Relaxed crystal structures

MnCo2Ir (P4/mmm), relaxed in r2SCAN:
{"group": "P4/mmm", "cell": {"a": 2.942, "c": 5.878}, "sites": [["Mn", "1a", 0, 0, 0], ["Co", "2h", 0.5, 0.5, 0.2503], ["Ir", "1b", 0, 0, 0.5]]}

MnCo2Ir (I-4m2), relaxed in r2SCAN:
{"group": "I-4m2", "cell": {"a": 3.71, "c": 7.185}, "sites": [["Mn", "2a", 0, 0, 0], ["Co", "2b", 0, 0, 0.5], ["Co", "2c", 0, 0.5, 0.25], ["Ir", "2d", 0, 0.5, 0.75]]}

MnCo2Ir (Pmmm), relaxed in r2SCAN:
{"group": "Pmmm", "cell": {"a": 3.741, "b": 3.626, "c": 10.934}, "sites": [["Mn", "1a", 0, 0, 0], ["Ir", "1f", 0.5, 0.5, 0], ["Mn", "2s", 0.5, 0, 0.1782], ["Ir", "2r", 0, 0.5, 0.1792], ["Co", "2q", 0, 0, 0.3517], ["Co", "2t", 0.5, 0.5, 0.3516], ["Co", "1d", 0.5, 0, 0.5], ["Co", "1g", 0, 0.5, 0.5]]}

MnCo2Ir (Cmcm), relaxed in r2SCAN:
{"group": "Cmcm", "cell": {"a": 5.876, "b": 8.287, "c": 4.172}, "sites": [["Ir", "4c", 0, 0.3758, 0.25], ["Mn", "4c", 0, 0.8748, 0.25], ["Co", "8g", 0.2481, 0.1259, 0.25]]}

MnCo2Ir (Fm-3m), relaxed in r2SCAN:
{"group": "Fm-3m", "cell": {"a": 5.88}, "sites": [["Mn", "4a", 0, 0, 0], ["Ir", "4b", 0.5, 0.5, 0.5], ["Co", "8c", 0.25, 0.25, 0.25]]}

MnCo2Ir (Pmmm), relaxed in r2SCAN:
{"group": "Pmmm", "cell": {"a": 3.864, "b": 3.757, "c": 64.385}, "sites": [["Mn", "1a", 0, 0, 0], ["Ir", "1f", 0.5, 0.5, 0], ["Mn", "2s", 0.5, 0, 0.0296], ["Ir", "2r", 0, 0.5, 0.0297], ["Mn", "2q", 0, 0, 0.0593], ["Ir", "2t", 0.5, 0.5, 0.0593], ["Mn", "2s", 0.5, 0, 0.0889], ["Ir", "2r", 0, 0.5, 0.0889], ["Mn", "2q", 0, 0, 0.1185], ["Ir", "2t", 0.5, 0.5, 0.1185], ["Mn", "2s", 0.5, 0, 0.1482], ["Ir", "2r", 0, 0.5, 0.1482], ["Mn", "2q", 0, 0, 0.1778], ["Ir", "2t", 0.5, 0.5, 0.1778], ["Mn", "2s", 0.5, 0, 0.2075], ["Ir", "2r", 0, 0.5, 0.2074], ["Mn", "2q", 0, 0, 0.2369], ["Ir", "2t", 0.5, 0.5, 0.2372], ["Mn", "2s", 0.5, 0, 0.2666], ["Ir", "2r", 0, 0.5, 0.2667], ["Co", "2q", 0, 0, 0.294], ["Co", "2t", 0.5, 0.5, 0.2942], ["Co", "2s", 0.5, 0, 0.3163], ["Co", "2r", 0, 0.5, 0.3165], ["Co", "2q", 0, 0, 0.3394], ["Co", "2t", 0.5, 0.5, 0.3395], ["Co", "2s", 0.5, 0, 0.3624], ["Co", "2r", 0, 0.5, 0.3624], ["Co", "2q", 0, 0, 0.3853], ["Co", "2t", 0.5, 0.5, 0.3853], ["Co", "2s", 0.5, 0, 0.4082], ["Co", "2r", 0, 0.5, 0.4083], ["Co", "2q", 0, 0, 0.4312], ["Co", "2t", 0.5, 0.5, 0.4312], ["Co", "2s", 0.5, 0, 0.4541], ["Co", "2r", 0, 0.5, 0.4541], ["Co", "2q", 0, 0, 0.4771], ["Co", "2t", 0.5, 0.5, 0.4771], ["Co", "1d", 0.5, 0, 0.5], ["Co", "1g", 0, 0.5, 0.5]]}

MnCo2Ir (P4/mmm), relaxed in r2SCAN:
{"group": "P4/mmm", "cell": {"a": 4.158, "c": 2.945}, "sites": [["Mn", "1a", 0, 0, 0], ["Ir", "1c", 0.5, 0.5, 0], ["Co", "2e", 0, 0.5, 0.5]]}

MnCo2Ir (P4mm), relaxed in r2SCAN:
{"group": "P4mm", "cell": {"a": 3.927, "c": 12.886}, "sites": [["Mn", "1a", 0, 0, 0.008], ["Mn", "1b", 0.5, 0.5, 1.0025], ["Ir", "2c", 0.5, 0, 0.141], ["Mn", "1a", 0, 0, 0.2804], ["Mn", "1b", 0.5, 0.5, 0.2794], ["Ir", "2c", 0.5, 0, 0.4182], ["Co", "1a", 0, 0, 0.5475], ["Co", "1b", 0.5, 0.5, 0.5495], ["Co", "2c", 0.5, 0, 0.6557], ["Co", "1a", 0, 0, 0.7675], ["Co", "1b", 0.5, 0.5, 0.7681], ["Co", "2c", 0.5, 0, 0.8724]]}

MnCo2Ir (P4/nmm), relaxed in r2SCAN:
{"group": "P4/nmm", "origin": 1, "cell": {"a": 4.009, "c": 12.323}, "sites": [["Mn", "2a", 0, 0, 0], ["Ir", "2c", 0, 0.5, 0.1387], ["Ir", "2c", 0, 0.5, 0.861], ["Co", "4f", 0, 0, 0.2704], ["Mn", "2c", 0, 0.5, 0.385], ["Co", "2c", 0, 0.5, 0.6173], ["Co", "2b", 0, 0, 0.5]]}

MnCo2Ir (P4/mmm), relaxed in r2SCAN:
{"group": "P4/mmm", "cell": {"a": 4.019, "c": 12.302}, "sites": [["Mn", "1a", 0, 0, 0], ["Mn", "1c", 0.5, 0.5, 0], ["Ir", "4i", 0, 0.5, 0.1403], ["Mn", "2g", 0, 0, 0.2693], ["Co", "2h", 0.5, 0.5, 0.2765], ["Co", "4i", 0, 0.5, 0.388], ["Co", "1b", 0, 0, 0.5], ["Co", "1d", 0.5, 0.5, 0.5]]}

MnCo2Ir (P4/mmm), relaxed in r2SCAN:
{"group": "P4/mmm", "cell": {"a": 3.915, "c": 64.14}, "sites": [["Mn", "1a", 0, 0, 0], ["Mn", "1c", 0.5, 0.5, 0], ["Ir", "4i", 0, 0.5, 0.0278], ["Mn", "2g", 0, 0, 0.0557], ["Mn", "2h", 0.5, 0.5, 0.0557], ["Ir", "4i", 0, 0.5, 0.0836], ["Mn", "2g", 0, 0, 0.1115], ["Mn", "2h", 0.5, 0.5, 0.1115], ["Ir", "4i", 0, 0.5, 0.1393], ["Mn", "2g", 0, 0, 0.1672], ["Mn", "2h", 0.5, 0.5, 0.1672], ["Ir", "4i", 0, 0.5, 0.195], ["Mn", "2g", 0, 0, 0.223], ["Mn", "2h", 0.5, 0.5, 0.223], ["Ir", "4i", 0, 0.5, 0.2507], ["Mn", "2g", 0, 0, 0.2769], ["Co", "2h", 0.5, 0.5, 0.2786], ["Co", "4i", 0, 0.5, 0.3008], ["Co", "2g", 0, 0, 0.3231], ["Co", "2h", 0.5, 0.5, 0.3227], ["Co", "4i", 0, 0.5, 0.345], ["Co", "2g", 0, 0, 0.3673], ["Co", "2h", 0.5, 0.5, 0.3672], ["Co", "4i", 0, 0.5, 0.3893], ["Co", "2g", 0, 0, 0.4114], ["Co", "2h", 0.5, 0.5, 0.4115], ["Co", "4i", 0, 0.5, 0.4336], ["Co", "2g", 0, 0, 0.4558], ["Co", "2h", 0.5, 0.5, 0.4557], ["Co", "4i", 0, 0.5, 0.4779], ["Co", "1b", 0, 0, 0.5], ["Co", "1d", 0.5, 0.5, 0.5]]}

MnCo2Ir (P4/nmm), relaxed in r2SCAN:
{"group": "P4/nmm", "origin": 1, "cell": {"a": 4.15, "c": 11.737}, "sites": [["Ir", "2a", 0, 0, 0], ["Mn", "2c", 0, 0.5, 0.1341], ["Mn", "2c", 0, 0.5, 0.8653], ["Co", "4f", 0, 0, 0.2591], ["Ir", "2c", 0, 0.5, 0.3784], ["Co", "2c", 0, 0.5, 0.6204], ["Co", "2b", 0, 0, 0.5]]}

MnCo2Ir (P4/nmm), relaxed in r2SCAN:
{"group": "P4/nmm", "origin": 2, "cell": {"a": 3.928, "c": 31.923}, "sites": [["Mn", "2c", 0.25, 0.25, 0.2247], ["Mn", "2c", 0.25, 0.25, 0.3325], ["Mn", "2c", 0.25, 0.25, 0.4442], ["Mn", "2c", 0.25, 0.25, 0.5558], ["Mn", "2c", 0.25, 0.25, 0.6675], ["Co", "2a", 0.75, 0.25, 0], ["Co", "2c", 0.25, 0.25, 0.0441], ["Co", "2c", 0.25, 0.25, 0.1323], ["Co", "2c", 0.25, 0.25, 0.7786], ["Co", "2c", 0.25, 0.25, 0.8668], ["Co", "2c", 0.25, 0.25, 0.9557], ["Co", "4f", 0.75, 0.25, 0.0885], ["Co", "4f", 0.75, 0.25, 0.177], ["Ir", "2b", 0.75, 0.25, 0.5], ["Ir", "4f", 0.75, 0.25, 0.2769], ["Ir", "4f", 0.75, 0.25, 0.3884]]}
